Tetragonal SrRu2Si2 from first principles

SrRu2Si2 was modelled from SrIr2Si2 (I4/mmm; itself a constructed crystal) by replacing Ir by Ru.

Method
Structure relaxed by r2SCAN in our DFT code. Relaxed separately: the hybrid HSE06 (our DFT code).

Computing times, on virtual CPUs of a shared AMD EPYC server
Method | k-points | One run
r2SCAN (our DFT code) | 9×9×9 | 38 s on 1 CPU
TPSS (VASP) | 9×9×9 | not given
OFR2 (VASP) | 9×9×9 | not given
HSE06 (our DFT code) | 7×7×7 | 48 s on 2 CPUs
HSE03 (our DFT code) | 7×7×7 | 52 s on 2 CPUs
PBEsol+DMFT (w2dynamics) | 12×12×12 | not given
One run is the wall time to compute the 5-atom cell from scratch, at fixed geometry with those k-points, plus any analysis of its bands, orbitals and charges, which differs between methods. DMFT's k-points and times are for primitive cells, which can have fewer atoms, and one run covers its bands and all the iterations of its loop.

The plasma energy is the unscreened one, from the bands' slopes on the Fermi surface, which was sampled on a fine grid of its own, and not on the k-mesh. It is not the plasmon's energy, which is shifted by transitions between bands. Among metals that have been measured, Drude fits to optical data mostly come within 10% of such values for simple and noble metals. They are up to about 40% lower for transition metals and their compounds, and lower still for strongly correlated ones. The mean over directions is a root mean square. The resistivity is only the part that phonons cause in a perfect, ordered crystal, by the Boltzmann equation with harmonic phonons and no thermal expansion. In tests, half of 74 compounds measured 1.1 to 2 times r2SCAN's value, or 1.2 to 2.1 times PBEsol's, in part from their defects. A quarter measured more, carbides often several times as much, and a few about a third less than was computed. The mean over directions is the inverse of the mean conductivity, and is near a polycrystal's value. HSE06 tends to make a metal's bands too wide and its moments too large, so a GGA is often nearer to measurement.

Properties
Method | Formation energy (eV/atom) | Volume per atom (Å³) | Resistivity from phonons at 300 K (mean over directions), in μΩ cm | Drude plasma energy (mean over directions), in eV
r2SCAN | −0.739 | 18.34 | 27.3 | 2.94
HSE06 | −0.794 | 18.27 | n/a | n/a

It has no band gap in r2SCAN. It has none in HSE06 or HSE03 either. Dynamical mean-field theory (PBEsol+DMFT in w2dynamics; U = 4.7 eV and J = 0.62 eV on Ru d) describes the paramagnet at 600 K. Such results depend on U and J. The paramagnet is a Fermi liquid. It has a mass enhancement of 1.1 and no large unscreened d moment.

Stability
At 0 K, r2SCAN finds no imaginary vibration in a supercell of 320 atoms.

Structure
data_SrRu2Si2
_symmetry_space_group_name_H-M 'I4/mmm'
_symmetry_Int_Tables_number 139
_cell_length_a 4.245
_cell_length_b 4.245
_cell_length_c 10.176
_cell_angle_alpha 90
_cell_angle_beta 90
_cell_angle_gamma 90
loop_
_atom_site_label
_atom_site_fract_x
_atom_site_fract_y
_atom_site_fract_z
Si1 0 0 0.3515
Sr1 0 0 0
Ru1 0 0.5 0.25